Relaxed surfaces of LiNaLu2N8O24 (P1)

Miller indices refer to the conventional cell with roughly a = 8.1 Å, b = 14.8 Å, c = 7.6 Å, alpha = 56.6°, beta = 68.3°, gamma = 56.2°. A slab's termination, or an adsorbate's site, needn't be the most stable one. Unless it was free, the lattice is the bulk crystal's, which may come from another functional.

A (110) slab (2 Li, 4 Lu, 16 N, 2 Na and 48 O atoms), relaxed in r2SCAN with the first 32 atoms held:
72
Lattice="7.5186 0 0 2.5779 10.9386 0 0 0 29.8139" pbc="T T F"
O 3.041 3.016 11.938
N 5.067 0.253 12.304
O 5.135 7.15 12.42
N 8.518 7.426 12.424
N 1.926 3.07 12.537
Lu 3.64 5.182 12.508
O 6.449 10.872 12.594
O 1.211 2.09 12.66
O 5.59 1.243 12.788
O 2.09 6.97 12.796
O 1.602 4.207 13.01
O 5.642 4.258 13.141
O 7.888 8.235 13.135
N 4.91 7.504 13.636
Li 7.143 1.875 13.799
O 5.304 8.581 14.046
N 5.214 3.724 14.221
O 4.264 6.692 14.339
O 4.003 3.935 14.501
O 0.153 0.303 14.893
O 5.945 3.041 14.921
O 7.043 6.359 15.837
N 9.96 10.916 16.034
Na 4.512 8.149 16.349
O 2.868 9.818 16.529
O 6.665 0.673 16.794
N 6.949 6.358 17.036
O 7.739 9.242 17.199
O 5.664 9.888 17.353
O 5.858 6.732 17.633
N 6.819 9.95 17.728
O 7.876 6.013 17.825
O 7.187 10.015 7.589
O 3.969 5.341 8.558
N 6.929 9.72 8.722
Na 9.045 7.049 9.078
O 7.368 8.622 9.263
O 6.218 10.421 9.503
N 3.894 5.275 9.757
O 4.707 8.077 9.928
O 2.653 8.791 10.034
O 2.802 5.605 10.38
N 3.805 8.819 10.435
O 4.834 4.907 10.517
O 8.007 7.117 11.309
Lu 6.399 8.961 11.327
O 4.168 9.579 11.379
O 8.249 10.433 11.494
O 3.525 8.263 18.581
Lu 9.391 10.087 18.644
O 1.155 0.651 18.727
O 7.178 10.714 18.673
O 6.08 4.191 19.173
N 0.54 1.432 19.501
O 4.133 3.328 19.619
N 4.913 4.271 19.633
O 8.171 8.259 19.656
N 4.04 8.587 19.689
O 6.879 1.099 19.83
Lu 6.669 6.38 19.781
O 1.037 2.465 19.924
O 4.571 5.4 20.124
O 5.135 8.143 20.065
Li 2.396 3.709 20.397
O 3.408 9.398 20.395
O 8.594 5.282 20.459
N 7.954 8.64 20.895
O 8.341 9.729 21.249
N 8.089 4.789 21.553
O 7.34 7.816 21.598
O 6.898 5.087 21.785
O 1.258 4.07 22.249

A (110) slab (2 Li, 4 Lu, 16 N, 2 Na and 48 O atoms), relaxed in r2SCAN with the first 33 atoms held:
72
Lattice="7.5186 0 0 2.5779 10.9386 0 0 0 30.7432" pbc="T T F"
O 1.602 4.207 12.066
O 5.642 4.258 12.198
O 7.888 8.235 12.192
N 4.91 7.504 12.693
Li 7.143 1.875 12.855
O 5.304 8.581 13.103
N 5.214 3.724 13.278
O 4.264 6.692 13.395
O 4.003 3.935 13.558
O 0.153 0.303 13.949
O 5.945 3.041 13.977
O 7.043 6.359 14.893
N 9.96 10.916 15.09
Na 4.512 8.149 15.406
O 2.868 9.818 15.586
O 6.665 0.673 15.85
N 6.949 6.358 16.092
O 7.739 9.242 16.255
O 5.664 9.888 16.41
O 5.858 6.732 16.689
N 6.819 9.95 16.784
O 7.876 6.013 16.881
O 3.498 8.258 17.638
Lu 9.402 10.097 17.686
O 7.18 10.712 17.731
O 1.161 0.63 17.822
O 6.051 4.154 18.267
N 0.559 1.391 18.633
O 8.146 8.287 18.749
Lu 6.65 6.32 18.837
N 4.01 8.563 18.754
O 6.882 1.071 18.924
N 4.937 4.207 18.866
O 4.22 5.398 7.64
Na 1.778 7.191 8.32
O 3.223 8.936 8.509
N 4.064 5.275 8.834
O 5.362 8.708 8.906
N 4.199 9.142 9.219
O 2.929 5.568 9.391
O 4.953 4.892 9.636
O 7.95 7.703 10.104
O 7.637 10.737 10.054
O 4.115 9.76 10.327
O 3.081 3.031 11.024
Lu 6.267 9.169 10.971
N 5.138 0.481 11.138
O 5.953 1.37 11.274
N 8.507 7.625 11.274
O 5.101 7.191 11.44
O 2.065 7.045 11.458
N 1.954 3.074 11.613
Lu 3.655 5.201 11.615
O 1.26 2.079 11.734
O 4.326 0.138 12.059
O 4.228 3.224 18.995
O 1.086 2.376 19.112
O 5.094 8.103 19.12
O 4.604 5.347 19.321
O 8.637 5.363 19.438
O 3.372 9.367 19.457
N 7.92 8.623 20.002
Li 2.674 2.966 20.211
O 3.046 0.239 20.304
O 8.323 9.687 20.402
N 8.204 4.826 20.52
O 7.287 7.778 20.658
O 6.99 5.028 20.784
O 1.416 4.155 21.227
N 3.27 0.608 21.471
O 3.249 1.836 21.725
O 6.079 10.731 22.354

A (001) slab (2 Li, 4 Lu, 16 N, 2 Na and 48 O atoms), relaxed in r2SCAN with the first 26 atoms held:
72
Lattice="7.9534 0 0 0.306 11.9987 0 0 0 28.3194" pbc="T T F"
O 5.657 6.783 11.863
N 5.2 5.618 12.122
O 0.329 5.478 12.345
O 1.734 3.815 12.415
Lu 1.609 11.43 12.386
N 3.257 1.359 12.457
O 4.076 2.261 12.526
Na 5.876 8.976 12.678
O 3.736 10.256 12.735
O 7.357 10.784 12.748
O 4.313 5.463 12.946
O 2.508 1.067 13.451
Li 3.336 3.837 13.54
N 7.17 11.579 13.758
O 7.479 7.824 13.888
N 3.454 9.789 13.863
O 7.888 0.251 14.083
O 6.109 11.644 14.321
O 4.132 8.953 14.431
O 2.376 10.233 14.409
N 0.315 8.223 14.723
O 1.426 7.648 14.928
O 2.926 4.304 15.403
O 8.031 9.253 15.436
O 3.697 2.516 16.384
N 3.225 3.699 16.418
O 5.84 6.448 6.78
N 6.273 6.346 7.882
O 7.495 5.994 8.136
O 5.572 6.579 8.947
O 7.643 1.149 9.291
N 0.178 0.622 10.244
O 0.991 11.432 10.213
Lu 7.278 6.126 10.356
O 1.442 7.293 10.494
O 0.725 4.33 10.562
N 0.925 8.284 11.048
O 7.609 8.371 10.991
O 3.096 0.665 11.42
O 0.242 1.179 11.405
O 5.712 4.682 11.46
O 1.607 9.117 11.651
N 0.955 4.518 11.797
Lu 2.14 9.186 16.534
O 4.239 10.344 16.731
O 3.621 7.537 17.199
N 3.766 11.374 17.258
O 2.5 11.484 17.253
O 5.953 3.658 17.436
O 3.114 4.217 17.568
O 4.195 0.215 17.775
O 0.622 7.841 17.786
O 0.504 9.963 18.08
O 6.864 5.454 18.251
N 6.119 4.479 18.364
N 3.708 7.918 18.404
N 8.022 8.807 18.367
Lu 4.258 2.451 18.621
O 2.999 8.909 18.737
Na 0.421 0.224 18.807
O 6.332 1.414 18.996
O 2.099 1.769 19.13
O 4.434 7.354 19.212
O 7.106 8.652 19.171
O 5.466 4.283 19.441
Li 6.272 6.896 19.351
N 5.964 0.811 20.077
N 1.93 2.637 20.088
O 2.937 3.364 20.311
O 4.807 1.092 20.486
O 6.708 0.024 20.627
O 0.889 2.71 20.687

A (100) slab (2 Li, 4 Lu, 16 N, 2 Na and 48 O atoms), relaxed in r2SCAN with the first 30 atoms held:
72
Lattice="7.5186 0 0 -0.4329 12.2049 0 0 0 29.2984" pbc="T T F"
O 2.124 1.236 11.866
N 5.507 1.455 12.034
O 6.597 0.867 12.061
Lu 3.38 3.322 12.091
O 1.158 3.79 12.494
N 1.899 0.795 13.054
O 4.877 1.681 13.087
O 5.236 4.424 13.077
O 0.821 11.93 13.135
O 2.293 1.416 14.025
O 3.599 10.769 14.138
O 3.439 4.121 14.225
N 4.634 4.551 14.182
N 3.505 10.054 15.101
O 5.157 5.057 15.16
O 2.608 6.988 15.534
O 4.433 9.307 15.529
O 0.778 5.814 15.562
Na 1.068 11.901 15.617
O 2.414 9.999 15.804
N 1.493 6.674 16.047
O 7.239 3.048 16.29
Li 6.71 4.962 16.348
O 7.376 0.929 16.756
O 4.728 0.068 16.95
N 6.95 2.107 17.012
O 1.169 7.305 17.105
O 5.209 7.268 17.241
Lu 3.207 8.387 17.283
O 2.653 0.495 17.46
O 0.986 2.068 7.691
N 0.907 1.32 8.632
O 1.838 0.567 9.031
O 7.078 10.483 9.005
O 5.332 9.185 9.112
Na 6.061 3.155 9.185
O 7.337 1.242 9.335
N 6.01 10.106 9.557
O 4.465 6.544 9.941
O 4.388 4.388 10.22
O 1.729 3.535 10.427
Li 4.146 8.4 10.481
N 4.044 5.567 10.559
O 5.673 10.709 10.624
O 2.189 10.663 10.69
Lu 0.196 11.848 10.826
O 5.002 1.886 10.949
O 7.19 4.04 10.929
N 1.705 9.574 11.138
O 2.374 8.549 11.191
N 0.814 3.799 11.282
O 3.279 5.662 11.542
O 0.502 9.601 11.501
O 0.061 10.659 17.429
N 3.811 0.328 17.801
N 4.766 6.18 17.752
O 5.494 5.21 17.893
O 6.228 2.22 18.022
O 3.55 6.172 18.07
O 4.662 10.009 18.284
O 1.662 9.626 18.513
N 0.559 10.197 18.498
Lu 5.945 12.07 18.686
O 4.163 0.389 19.01
O 0.712 0.937 19.503
N 4.465 9.573 19.506
O -0.084 10.358 19.547
O 3.856 8.49 19.59
O 4.866 10.24 20.431
N 0.15 1.199 20.635
O 6.463 0.746 20.731
O 0.69 1.807 21.508

A (011) slab (2 Li, 4 Lu, 16 N, 2 Na and 48 O atoms), relaxed in r2SCAN with the first 40 atoms held:
72
Lattice="7.9534 0 0 -2.5402 10.9474 0 0 0 31.6731" pbc="T T F"
O 5.657 2.514 12.234
O 4.313 0.812 12.366
O -0.404 4.363 12.438
N 0.854 4.23 12.456
O 1.541 4.588 13.422
O 1.157 7.374 13.498
O 0.386 9.402 13.717
Na 5.876 3.845 14.158
N 0.684 8.325 14.202
O -0.474 2.208 14.49
O 3.736 4.863 14.938
O 1.426 1.469 15.242
O -0.596 5.288 15.25
O 3.391 7.599 15.237
Lu 1.609 6.025 15.323
N 0.315 2.058 15.403
O 0.551 8.085 15.438
O 4.132 2.823 15.582
N 3.454 3.834 15.595
O 2.376 3.885 16.296
N -0.783 5.361 16.533
N 3.563 7.564 16.485
O 3.565 0.132 16.635
O 0.078 2.494 16.578
O 6.109 5.092 17.032
O 2.814 6.756 17.133
O 4.382 8.265 17.059
O 0.24 5.725 17.183
Lu 2.138 1.726 17.42
O -1.925 10.844 17.582
N 1.258 10.533 17.759
O 2.04 9.602 17.857
O 4.227 2.582 18.331
N 0.092 0.301 18.649
O 3.175 0.059 18.752
Li 3.642 8.977 18.792
O 0.55 1.404 19.104
O 4.619 10.649 19.236
N 3.7 3.12 19.326
O 2.442 3.253 19.308
O 6.055 4.578 7.628
O -0.468 3.215 8.567
N 6.449 3.994 8.586
O 5.89 4.071 9.75
O 0.786 0.994 9.958
Lu -0.589 2.658 10.725
O 5.834 0.919 10.807
N 1.144 0.517 11.071
O -0.622 10.546 11.198
O 1.392 3.693 11.457
N 5.219 1.378 11.82
O 0.639 1.088 12.122
Li 2.026 0.168 13.478
O 4.392 3.499 20.256
O 3.963 6.232 20.342
O 3.222 8.278 20.491
N 3.531 7.212 21.027
Na 0.702 2.799 21.388
O 6.55 3.725 21.852
O 6.264 6.497 21.904
O 2.396 4.148 22.14
Lu 4.569 4.97 22.25
O 3.442 7.051 22.265
O 6.797 1.641 22.426
N 6.114 2.65 22.415
O 4.967 2.725 22.922
N -1.294 6.44 23.13
N 2.203 4.197 23.432
O -0.303 6.989 23.519
O 1.192 3.744 23.911
O 5.902 5.734 23.894
O 3.142 4.717 24.083
